Relaxed structures: I41/amd Mg2NF(101) on Pnnm OsAs2(001)

3 cells of Mg2NF(101) on 2 of OsAs2(001), with [13-1] along [110]; the film is strained by +0.1% and −0.6% in the plane and +0.4% along its normal. The learned potential PET-MAD placed the film on the substrate, for up to three pairs of terminations. DFT then relaxed up to 6 Å on each side of the interface, with the rest of the substrate held and the rest of the film rigid, and the same atoms of each slab alone.

The interface (60 As, 30 F, 60 Mg, 30 N and 30 Os atoms), relaxed in r2SCAN+rVV10:
210
Lattice="5.4111 6.1967 0 -5.4111 6.1967 0 0 0 56" pbc="T T F"
As 0.907 2.188 7.517
As -0.901 3.999 7.53
As 0.907 8.384 7.517
As -0.901 10.196 7.53
Os 0.001 0 7.677
Os 0.001 6.197 7.677
Os 2.705 3.098 9.03
As -3.623 5.362 8.968
As 1.788 5.362 8.968
As -1.785 7.033 8.973
As 3.626 7.033 8.973
Os 2.705 9.294 9.03
As 0.922 2.268 10.542
As -0.923 3.93 10.544
As 0.922 8.465 10.542
As -0.923 10.127 10.544
Os -0.001 0 10.554
Os -0.001 6.197 10.554
Os -2.705 3.098 12.053
Os 2.706 3.098 12.053
As -3.637 5.372 12.057
As 1.774 5.372 12.057
As -1.771 7.022 12.058
As 3.64 7.022 12.058
Os 0 0 13.586
As 0.923 2.269 13.586
As -0.923 3.927 13.586
Os 0 6.197 13.586
As 0.923 8.466 13.586
As -0.923 10.124 13.586
Os -2.705 3.098 15.1
Os 2.705 3.098 15.1
As -3.629 5.368 15.1
As 1.782 5.368 15.1
As -1.782 7.026 15.1
As 3.629 7.026 15.1
Os 0 0 16.614
As 0.923 2.269 16.614
As -0.923 3.927 16.614
Os 0 6.197 16.614
As 0.923 8.466 16.614
As -0.923 10.124 16.614
Os -2.705 3.098 18.127
Os 2.705 3.098 18.127
As -3.629 5.368 18.127
As 1.782 5.368 18.127
As -1.782 7.026 18.127
As 3.629 7.026 18.127
Os 0 0 19.641
As 0.923 2.269 19.641
As -0.923 3.927 19.641
Os 0 6.197 19.641
As 0.923 8.466 19.641
As -0.923 10.124 19.641
Os -2.705 3.098 21.155
Os 2.705 3.098 21.155
As -3.629 5.368 21.155
As 1.782 5.368 21.155
As -1.782 7.026 21.155
As 3.629 7.026 21.155
Os 0 0 22.668
As 0.923 2.269 22.668
As -0.923 3.927 22.668
Os 0 6.197 22.668
As 0.923 8.466 22.668
As -0.923 10.124 22.668
Os -2.703 3.106 24.18
As -3.62 5.374 24.187
As 1.766 5.374 24.218
As -1.77 7.023 24.204
As 3.609 7.022 24.178
Os -2.704 9.293 24.202
As 0.861 2.261 25.632
As -0.89 10.119 25.616
As -0.935 3.953 25.721
Os -0.009 6.212 25.71
Os 5.394 6.192 25.665
As 0.987 8.46 25.729
Os 2.627 3.049 27.149
Os -2.679 3.142 27.225
As 3.648 7.053 27.249
As -3.664 5.407 27.266
As -1.784 7.013 27.301
As 1.781 5.374 27.363
As -0.849 10.038 28.235
As 0.872 2.156 28.589
Os 0.063 6.306 28.707
Os 5.311 6.123 28.785
As 0.92 8.529 28.753
As -0.73 3.991 28.95
Mg 2.528 5.638 30.235
Mg -2.621 7.547 30.309
Mg -2.857 3.502 30.391
F -2.866 5.538 30.431
F 2.85 3.594 30.62
N 4.857 5.656 30.631
F 2.877 7.615 30.719
N -0.814 3.564 31.032
Mg -0.493 1.525 31.147
Mg -0.498 9.623 31.115
N -0.783 7.543 31.176
Mg -0.431 5.56 31.305
Mg 1.267 3.506 31.877
Mg -4.206 5.595 31.877
Mg 1.182 7.621 31.895
N -3.918 7.65 32.111
N 1.45 9.721 32.149
N 1.566 5.555 32.173
Mg -1.992 3.508 32.977
Mg -1.97 7.615 32.954
Mg 3.441 5.579 33.059
F 3.961 7.613 33.108
F -1.472 9.766 33.081
F -1.52 5.52 33.154
F 0.28 11.787 33.851
F 0.426 3.504 33.954
F 0.539 7.629 34.035
Mg 0.892 1.457 34.131
Mg 0.891 9.692 34.15
Mg 0.927 5.567 34.175
N -2.531 3.503 35.016
N -2.524 7.637 34.999
N 2.888 5.569 35.05
Mg -2.15 5.567 35.167
Mg 3.238 7.64 35.184
Mg -2.16 9.7 35.172
Mg -0.549 3.506 35.842
Mg 4.862 5.571 35.842
Mg -0.549 7.637 35.842
N -0.203 1.44 35.986
N -0.203 5.571 35.986
N -0.203 9.702 35.986
Mg 1.758 5.571 36.805
Mg -3.653 7.636 36.805
Mg 1.758 9.702 36.805
F 2.11 3.505 36.95
F -3.301 5.571 36.95
F 2.109 7.636 36.95
F -1.023 3.505 37.904
F 4.388 5.571 37.904
F -1.023 7.636 37.904
Mg -0.665 1.44 38.053
Mg -0.665 5.571 38.053
Mg -0.665 9.703 38.053
N 1.297 5.571 38.871
N -4.114 7.636 38.871
N 1.297 9.702 38.871
Mg 1.643 3.505 39.015
Mg -3.768 5.571 39.015
Mg 1.643 7.636 39.015
Mg -2.147 3.506 39.693
Mg 3.264 5.571 39.693
Mg -2.147 7.637 39.693
N -1.801 5.571 39.838
N 3.61 7.636 39.838
N -1.801 9.702 39.838
Mg 0.16 1.44 40.656
Mg 0.16 5.571 40.656
Mg 0.16 9.702 40.656
F 0.512 3.505 40.802
F 0.512 7.636 40.802
F 0.512 11.767 40.802
F -2.621 3.505 41.755
F 2.79 5.571 41.755
F -2.621 7.636 41.755
Mg -2.262 5.571 41.904
Mg 3.149 7.637 41.904
Mg -2.262 9.703 41.904
N -0.301 1.439 42.722
N -0.301 5.571 42.722
N -0.301 9.702 42.722
Mg 0.045 3.505 42.866
Mg 0.045 7.637 42.866
Mg 0.045 11.768 42.866
Mg 1.671 5.57 43.529
Mg -3.74 7.636 43.529
Mg 1.671 9.701 43.529
N 2.014 3.505 43.677
N -3.397 5.57 43.677
N 2.014 7.636 43.677
Mg -1.438 5.569 44.533
Mg 3.973 7.635 44.533
Mg -1.438 9.7 44.533
F -1.123 3.505 44.657
F 4.288 5.57 44.657
F -1.123 7.636 44.657
F 1.11 1.438 45.544
F 1.11 5.57 45.544
F 1.11 9.701 45.544
Mg 1.488 3.505 45.697
Mg -3.923 5.57 45.697
Mg 1.488 7.636 45.697
N -1.963 5.569 46.626
N 3.448 7.635 46.626
N -1.963 9.7 46.626
Mg -1.609 3.504 46.851
Mg 3.802 5.569 46.851
Mg -1.609 7.635 46.851
Mg 0.068 1.439 47.391
Mg 0.068 5.57 47.391
Mg 0.068 9.701 47.391
N 0.352 3.504 47.475
N 0.352 7.635 47.475
N 0.352 11.766 47.475
Mg 2.177 3.503 48.253
Mg -3.234 5.568 48.253
Mg 2.177 7.634 48.253
F -3.008 3.504 48.539
F 2.403 5.569 48.539
F -3.008 7.635 48.539

The strained slab of I41/amd Mg2NF(101) alone (30 F, 60 Mg and 30 N atoms), relaxed in r2SCAN+rVV10:
120
Lattice="5.4111 6.1967 0 -5.4111 6.1967 0 0 0 32" pbc="T T F"
F 2.481 3.519 6.777
F -2.931 5.585 6.777
F 2.481 7.651 6.777
Mg -2.668 3.52 7.1
Mg 2.743 5.585 7.1
Mg -2.668 7.651 7.1
N -0.833 3.519 7.862
N 4.577 5.585 7.863
N -0.834 7.65 7.862
Mg -0.541 1.454 7.963
Mg -0.541 5.585 7.962
Mg -0.541 9.716 7.962
Mg 1.131 3.519 8.499
Mg -4.28 5.585 8.498
Mg 1.131 7.651 8.498
N 1.483 5.585 8.731
N -3.928 7.651 8.731
N 1.483 9.716 8.731
Mg -1.959 3.519 9.656
Mg 3.452 5.585 9.655
Mg -1.958 7.65 9.656
F -1.579 5.585 9.8
F 3.83 7.651 9.799
F -1.581 9.716 9.799
F 0.607 3.52 10.675
F -4.802 5.585 10.676
F 0.606 7.651 10.675
Mg 0.956 1.454 10.821
Mg 0.955 5.585 10.821
Mg 0.956 9.716 10.821
N -2.495 3.519 11.673
N 2.916 5.585 11.673
N -2.495 7.65 11.673
Mg -2.148 5.585 11.828
Mg 3.263 7.65 11.828
Mg -2.148 9.716 11.828
Mg -0.523 3.52 12.492
Mg -0.523 7.651 12.492
Mg -0.523 11.782 12.492
N -0.177 1.454 12.637
N -0.177 5.585 12.637
N -0.177 9.716 12.637
Mg 1.784 5.585 13.455
Mg -3.627 7.65 13.455
Mg 1.784 9.716 13.455
F 2.136 3.519 13.601
F -3.275 5.584 13.601
F 2.136 7.65 13.601
F -0.996 3.519 14.554
F 4.415 5.584 14.554
F -0.996 7.65 14.554
Mg -0.638 1.454 14.703
Mg -0.638 5.585 14.703
Mg -0.638 9.716 14.703
N 1.323 5.584 15.521
N -4.088 7.65 15.521
N 1.323 9.716 15.521
Mg 1.67 3.519 15.665
Mg -3.741 5.585 15.665
Mg 1.67 7.65 15.665
Mg -2.121 3.52 16.344
Mg 3.29 5.585 16.344
Mg -2.121 7.651 16.344
N -1.774 5.585 16.488
N 3.637 7.65 16.488
N -1.774 9.716 16.488
Mg 0.187 1.454 17.306
Mg 0.187 5.585 17.306
Mg 0.187 9.716 17.306
F 0.538 3.519 17.452
F -4.873 5.584 17.452
F 0.538 7.65 17.452
F -2.594 3.519 18.405
F 2.817 5.584 18.405
F -2.594 7.65 18.405
Mg -2.236 5.585 18.555
Mg 3.175 7.651 18.555
Mg -2.236 9.716 18.555
N -0.274 1.453 19.373
N -0.274 5.584 19.373
N -0.274 9.716 19.373
Mg 0.072 3.519 19.517
Mg 0.072 7.65 19.517
Mg 0.072 11.781 19.517
Mg 1.698 5.584 20.18
Mg -3.713 7.65 20.18
Mg 1.698 9.715 20.18
N 2.04 3.518 20.328
N -3.371 5.584 20.328
N 2.04 7.65 20.328
Mg -1.412 5.583 21.183
Mg 3.999 7.649 21.183
Mg -1.412 9.714 21.183
F -1.097 3.519 21.308
F 4.315 5.584 21.308
F -1.097 7.65 21.308
F 1.136 1.452 22.194
F 1.136 5.584 22.194
F 1.136 9.715 22.194
Mg 1.514 3.519 22.348
Mg -3.896 5.584 22.348
Mg 1.514 7.65 22.348
N -1.937 5.583 23.276
N 3.474 7.648 23.276
N -1.937 9.714 23.276
Mg -1.582 3.518 23.501
Mg 3.829 5.583 23.501
Mg -1.582 7.649 23.501
Mg 0.095 1.452 24.041
Mg 0.095 5.584 24.041
Mg 0.095 9.715 24.041
N 0.379 3.518 24.125
N 0.379 7.649 24.125
N 0.379 11.78 24.125
Mg 2.203 3.517 24.903
Mg -3.208 5.582 24.903
Mg 2.203 7.648 24.903
F -2.981 3.518 25.189
F 2.43 5.583 25.189
F -2.981 7.649 25.189
